Relaxed structures from a DFT study of SiHCH2CHCH2 adsorbed on Si-terminated PtSi(011) (axes b < a < c)

They can include metastable forms and reference structures, such as a clean host or a free molecule. Learned potentials proposed many of the starting structures, and made any amorphous part.

A slab (C3H6Pt48Si49), relaxed in rev-vdW-DF2 with the first 48 atoms held:
106
Lattice="13.2958 0 0 -5.9615 11.8844 0 0 0 25" pbc="T T F"
Si 6.135 1.099 6
Si 12.101 1.52 6
Si 1.321 4.07 6
Si 7.286 4.491 6
Si -3.494 7.041 6
Si 2.472 7.462 6
Si 4.988 10.012 6
Si -2.342 10.433 6
Pt 3.877 0.831 6.859
Pt 8.06 2.352 6.859
Pt -0.938 3.802 6.859
Pt 3.245 5.323 6.859
Pt 7.544 6.773 6.859
Pt -1.569 8.294 6.859
Pt 2.729 9.744 6.859
Pt 6.912 11.265 6.859
Pt 10.164 0.376 7.21
Pt 1.167 1.826 7.21
Pt 5.35 3.347 7.21
Pt 9.648 4.797 7.21
Pt 0.535 6.318 7.21
Pt 4.834 7.768 7.21
Pt -4.279 9.289 7.21
Pt 0.019 10.739 7.21
Si 7.906 0.108 8.069
Si 10.422 2.658 8.069
Si 3.091 3.079 8.069
Si 5.607 5.629 8.069
Si -1.723 6.051 8.069
Si 0.793 8.601 8.069
Si 6.758 9.022 8.069
Si -4.021 11.572 8.069
Si 4.608 0.151 9.099
Si 7.124 2.701 9.099
Si -0.206 3.122 9.099
Si 2.31 5.672 9.099
Si 8.275 6.093 9.099
Si -2.505 8.643 9.099
Si 3.461 9.065 9.099
Si 5.977 11.615 9.099
Pt 0.567 0.984 9.958
Pt 4.866 2.433 9.958
Pt 9.049 3.955 9.958
Pt 0.051 5.405 9.958
Pt 4.234 6.926 9.958
Pt 8.533 8.376 9.958
Pt -0.58 9.897 9.958
Pt 3.719 11.347 9.958
Pt 6.348 4.923 10.25
Pt 6.957 0.469 10.256
Pt 11.176 1.964 10.269
Pt 2.144 3.451 10.272
Pt -2.667 6.41 10.251
Pt 1.544 7.899 10.255
Pt 5.787 9.4 10.275
Pt -3.282 10.874 10.299
Si 6.547 7.245 10.979
Si 2.835 1.305 11.13
Si 8.944 1.632 11.114
Si -1.955 4.266 11.118
Si -0.691 7.592 11.133
Si 4.122 4.611 11.158
Si 1.683 10.2 11.166
Si 7.792 10.55 11.153
Si 4.358 10.632 12.232
Si -0.414 1.243 12.311
Si 5.489 1.664 12.284
Si 8.093 4.144 12.252
Si 0.757 4.641 12.31
Si 3.195 7.194 12.304
Si 9.221 7.588 12.29
Si -1.651 10.146 12.306
Pt 10.065 5.393 13.012
Pt 7.288 6.303 12.978
Pt 0.897 6.951 13.046
Pt 5.185 8.461 12.964
Pt 0.338 11.377 13.001
Pt 10.536 0.996 13.07
Pt 1.568 2.475 13.061
Pt 5.721 3.938 13.089
Pt 3.534 0.421 13.219
Pt 7.817 1.933 13.186
Pt -1.214 3.399 13.201
Pt -1.792 7.869 13.229
Pt -3.979 9.821 13.2
Pt 6.707 10.857 13.239
Pt 3.088 4.945 13.295
Pt 2.373 9.406 13.417
Si 5.167 6.175 14.118
Si 1.279 0.201 14.199
Si 3.825 2.731 14.18
Si 9.795 3.176 14.202
Si -0.993 5.696 14.157
Si 7.321 8.509 14.155
Si 0.087 9.163 14.227
Si 2.605 11.735 14.161
Si 4.096 9.109 15.058
H 4.692 10.354 15.647
C 5.55 6.882 15.898
C 6.879 7.725 15.892
H 7.729 7.076 16.154
H 3.421 7.074 16.348
C 4.322 7.708 16.321
H 5.688 6.024 16.58
H 6.822 8.51 16.667
H 4.453 8.154 17.322

A slab (C3H6Pt48Si49), relaxed in rev-vdW-DF2 with the first 48 atoms held:
106
Lattice="13.2958 0 0 -5.9615 11.8844 0 0 0 25" pbc="T T F"
Si 6.135 1.099 6
Si 12.101 1.52 6
Si 1.321 4.07 6
Si 7.286 4.491 6
Si -3.494 7.041 6
Si 2.472 7.462 6
Si 4.988 10.012 6
Si -2.342 10.433 6
Pt 3.877 0.831 6.859
Pt 8.06 2.352 6.859
Pt -0.938 3.802 6.859
Pt 3.245 5.323 6.859
Pt 7.544 6.773 6.859
Pt -1.569 8.294 6.859
Pt 2.729 9.744 6.859
Pt 6.912 11.265 6.859
Pt 10.164 0.376 7.21
Pt 1.167 1.826 7.21
Pt 5.35 3.347 7.21
Pt 9.648 4.797 7.21
Pt 0.535 6.318 7.21
Pt 4.834 7.768 7.21
Pt -4.279 9.289 7.21
Pt 0.019 10.739 7.21
Si 7.906 0.108 8.069
Si 10.422 2.658 8.069
Si 3.091 3.079 8.069
Si 5.607 5.629 8.069
Si -1.723 6.051 8.069
Si 0.793 8.601 8.069
Si 6.758 9.022 8.069
Si -4.021 11.572 8.069
Si 4.608 0.151 9.099
Si 7.124 2.701 9.099
Si -0.206 3.122 9.099
Si 2.31 5.672 9.099
Si 8.275 6.093 9.099
Si -2.505 8.643 9.099
Si 3.461 9.065 9.099
Si 5.977 11.615 9.099
Pt 0.567 0.984 9.958
Pt 4.866 2.433 9.958
Pt 9.049 3.955 9.958
Pt 0.051 5.405 9.958
Pt 4.234 6.926 9.958
Pt 8.533 8.376 9.958
Pt -0.58 9.897 9.958
Pt 3.719 11.347 9.958
Pt 11.167 1.987 10.232
Pt -3.233 10.885 10.249
Pt 6.942 0.475 10.291
Pt 2.139 3.426 10.306
Pt 6.364 4.935 10.268
Pt -2.686 6.41 10.253
Pt 1.546 7.918 10.264
Pt 5.812 9.362 10.271
Si 7.803 10.579 11.036
Si 8.901 1.684 11.11
Si -1.966 4.276 11.123
Si 4.143 4.592 11.138
Si -0.687 7.57 11.118
Si 1.653 10.213 11.141
Si 2.858 1.295 11.157
Si 6.535 7.215 11.158
Si 4.31 10.492 12.165
Si -0.391 1.226 12.251
Si 5.582 1.598 12.325
Si 8.06 4.184 12.337
Si 0.761 4.547 12.317
Si 3.247 7.097 12.289
Si 9.202 7.564 12.325
Si -1.543 10.131 12.305
Pt 10.546 0.986 12.849
Pt -3.922 9.893 12.916
Pt 0.935 6.888 13.012
Pt 5.777 3.925 13.058
Pt 10.034 5.386 13.061
Pt 5.199 8.311 13.059
Pt 6.545 10.844 13.097
Pt 0.43 11.278 13.137
Pt 3.597 0.418 13.237
Pt 1.513 2.31 13.23
Pt -1.215 3.394 13.198
Pt 3.036 4.789 13.225
Pt -1.777 7.819 13.199
Pt 2.45 9.301 13.198
Pt 7.901 1.841 13.28
Pt 7.274 6.427 13.313
Si 3.868 2.67 14.191
Si 9.821 3.102 14.15
Si -0.962 5.678 14.17
Si 4.968 6.075 14.164
Si 7.49 8.873 14.177
Si 0.167 9.026 14.175
Si 2.882 11.554 14.214
Si -4.692 11.81 14.217
Si 5.177 11.299 15.165
H 11.423 0.717 15.86
C 7.442 9.714 15.967
C -5.005 11.031 15.985
H 5.376 9.016 16.232
C 5.95 9.954 16.322
H -3.992 10.827 16.368
H 7.873 9.014 16.703
H -5.469 11.764 16.666
H 5.864 10.306 17.365

A slab (C3H6Pt48Si49), relaxed in rev-vdW-DF2 with the first 48 atoms held:
106
Lattice="13.2958 0 0 -5.9615 11.8844 0 0 0 25" pbc="T T F"
Si 6.135 1.099 6
Si 12.101 1.52 6
Si 1.321 4.07 6
Si 7.286 4.491 6
Si -3.494 7.041 6
Si 2.472 7.462 6
Si 4.988 10.012 6
Si -2.342 10.433 6
Pt 3.877 0.831 6.859
Pt 8.06 2.352 6.859
Pt -0.938 3.802 6.859
Pt 3.245 5.323 6.859
Pt 7.544 6.773 6.859
Pt -1.569 8.294 6.859
Pt 2.729 9.744 6.859
Pt 6.912 11.265 6.859
Pt 10.164 0.376 7.21
Pt 1.167 1.826 7.21
Pt 5.35 3.347 7.21
Pt 9.648 4.797 7.21
Pt 0.535 6.318 7.21
Pt 4.834 7.768 7.21
Pt -4.279 9.289 7.21
Pt 0.019 10.739 7.21
Si 7.906 0.108 8.069
Si 10.422 2.658 8.069
Si 3.091 3.079 8.069
Si 5.607 5.629 8.069
Si -1.723 6.051 8.069
Si 0.793 8.601 8.069
Si 6.758 9.022 8.069
Si -4.021 11.572 8.069
Si 4.608 0.151 9.099
Si 7.124 2.701 9.099
Si -0.206 3.122 9.099
Si 2.31 5.672 9.099
Si 8.275 6.093 9.099
Si -2.505 8.643 9.099
Si 3.461 9.065 9.099
Si 5.977 11.615 9.099
Pt 0.567 0.984 9.958
Pt 4.866 2.433 9.958
Pt 9.049 3.955 9.958
Pt 0.051 5.405 9.958
Pt 4.234 6.926 9.958
Pt 8.533 8.376 9.958
Pt -0.58 9.897 9.958
Pt 3.719 11.347 9.958
Pt 6.961 0.473 10.248
Pt 2.143 3.428 10.241
Pt 11.178 1.965 10.256
Pt 6.348 4.941 10.274
Pt -2.677 6.399 10.26
Pt 1.562 7.913 10.291
Pt 5.785 9.378 10.261
Pt -3.256 10.925 10.257
Si 7.726 10.632 11.041
Si 8.944 1.647 11.121
Si -1.97 4.254 11.12
Si 4.101 4.625 11.121
Si 6.483 7.239 11.137
Si -0.664 7.55 11.11
Si 1.723 10.215 11.13
Si 2.835 1.309 11.254
Si -1.618 10.099 12.176
Si 5.445 1.657 12.274
Si 7.994 4.189 12.295
Si 0.696 4.658 12.313
Si 3.187 7.224 12.312
Si 9.152 7.447 12.274
Si 4.341 10.552 12.319
Si -0.385 1.217 12.393
Pt -3.962 9.757 12.72
Pt 0.314 11.384 12.919
Pt 10.521 0.986 13.022
Pt 1.551 2.504 13.024
Pt 9.997 5.342 13.049
Pt 5.656 3.939 13.056
Pt -1.821 7.788 13.145
Pt 5.175 8.387 13.104
Pt 7.784 1.906 13.182
Pt -1.254 3.393 13.207
Pt 3.009 4.954 13.217
Pt 7.181 6.365 13.25
Pt 0.869 6.94 13.152
Pt 6.677 10.836 13.177
Pt 2.345 9.399 13.282
Pt 3.524 0.315 13.518
Si 3.735 2.718 14.114
Si 7.476 8.718 14.12
Si 2.606 11.673 14.142
Si 9.748 3.103 14.177
Si -1.022 5.665 14.185
Si 4.916 6.159 14.206
Si 0.009 9.171 14.175
Si -4.526 11.368 14.425
Si -1.47 10.779 15.303
H -2.824 8.784 15.73
C 7.95 9.091 15.948
C -4.35 10.279 16.049
C -2.893 9.793 16.169
H -0.68 11.547 16.322
H 8.371 8.197 16.435
H 6.995 9.32 16.448
H -4.611 10.909 16.915
H -2.604 9.703 17.232

A slab (C3H6Pt48Si49), relaxed in rev-vdW-DF2 with the first 48 atoms held:
106
Lattice="13.2958 0 0 -5.9615 11.8844 0 0 0 25" pbc="T T F"
Si 6.135 1.099 6
Si 12.101 1.52 6
Si 1.321 4.07 6
Si 7.286 4.491 6
Si -3.494 7.041 6
Si 2.472 7.462 6
Si 4.988 10.012 6
Si -2.342 10.433 6
Pt 3.877 0.831 6.859
Pt 8.06 2.352 6.859
Pt -0.938 3.802 6.859
Pt 3.245 5.323 6.859
Pt 7.544 6.773 6.859
Pt -1.569 8.294 6.859
Pt 2.729 9.744 6.859
Pt 6.912 11.265 6.859
Pt 10.164 0.376 7.21
Pt 1.167 1.826 7.21
Pt 5.35 3.347 7.21
Pt 9.648 4.797 7.21
Pt 0.535 6.318 7.21
Pt 4.834 7.768 7.21
Pt -4.279 9.289 7.21
Pt 0.019 10.739 7.21
Si 7.906 0.108 8.069
Si 10.422 2.658 8.069
Si 3.091 3.079 8.069
Si 5.607 5.629 8.069
Si -1.723 6.051 8.069
Si 0.793 8.601 8.069
Si 6.758 9.022 8.069
Si -4.021 11.572 8.069
Si 4.608 0.151 9.099
Si 7.124 2.701 9.099
Si -0.206 3.122 9.099
Si 2.31 5.672 9.099
Si 8.275 6.093 9.099
Si -2.505 8.643 9.099
Si 3.461 9.065 9.099
Si 5.977 11.615 9.099
Pt 0.567 0.984 9.958
Pt 4.866 2.433 9.958
Pt 9.049 3.955 9.958
Pt 0.051 5.405 9.958
Pt 4.234 6.926 9.958
Pt 8.533 8.376 9.958
Pt -0.58 9.897 9.958
Pt 3.719 11.347 9.958
Pt 11.177 1.973 10.243
Pt 6.36 4.932 10.248
Pt 6.957 0.474 10.268
Pt 2.14 3.442 10.267
Pt -2.677 6.416 10.254
Pt 1.551 7.915 10.268
Pt 5.787 9.376 10.258
Pt -3.286 10.866 10.338
Si 2.863 1.3 11.12
Si 8.944 1.647 11.114
Si -1.971 4.275 11.119
Si 4.131 4.614 11.123
Si 6.518 7.231 11.091
Si -0.68 7.577 11.112
Si 1.705 10.215 11.124
Si 7.747 10.58 11.121
Si -0.424 1.228 12.29
Si 5.573 1.686 12.285
Si 8.074 4.206 12.289
Si 0.715 4.626 12.287
Si 3.225 7.152 12.289
Si 9.213 7.622 12.28
Si -1.534 10.165 12.256
Si 4.402 10.557 12.284
Pt 10.538 0.991 12.982
Pt 1.558 2.425 13.043
Pt 5.752 3.989 13.03
Pt 10.035 5.432 13.043
Pt 0.909 6.938 13.046
Pt 0.421 11.365 13.046
Pt 5.192 8.355 13.056
Pt 3.664 0.483 13.217
Pt 7.858 1.917 13.209
Pt -1.236 3.407 13.202
Pt 3.013 4.861 13.201
Pt 7.253 6.389 13.19
Pt -1.764 7.871 13.194
Pt 2.453 9.344 13.203
Pt -3.791 9.934 13.164
Pt 6.702 10.835 13.308
Si 1.382 0.233 14.096
Si 7.405 8.637 14.13
Si 3.863 2.754 14.189
Si 9.792 3.162 14.17
Si -0.992 5.701 14.162
Si 4.948 6.101 14.163
Si 0.187 9.113 14.182
Si 2.687 11.643 14.159
H 11.868 0.342 15.506
Si -4.125 9.26 15.469
C 6.631 11.406 15.488
C -5.255 11.855 15.87
H -3.281 8.22 16.123
H 6.257 10.559 16.078
H 0.705 0.904 16.457
C -4.43 10.772 16.57
H -3.439 11.163 16.863
H -4.935 10.434 17.494
